Relaxed crystal structures

Cu2Al2Te3S (C2), relaxed in r2SCAN:
{"group": "C2", "cell": {"a": 12.914, "b": 5.844, "c": 5.863, "beta": 116.25}, "sites": [["Cu", "4c", 0.1143, 0, 0.8394], ["Al", "4c", 0.1174, 0.4513, 0.3871], ["Te", "2a", 0, 0.7258, 0], ["Te", "4c", 0.2493, 0.7214, 0.7593], ["S", "2b", 0, 0.2285, 0.5]]}

Cu2CdSiS4 (I-42m), relaxed in r2SCAN:
{"group": "I-42m", "cell": {"a": 5.452, "c": 10.253}, "sites": [["Cd", "2a", 0, 0, 0], ["Si", "2b", 0, 0, 0.5], ["Cu", "4d", 0, 0.5, 0.25], ["S", "8i", 0.2814, 0.2814, 0.1293]]}
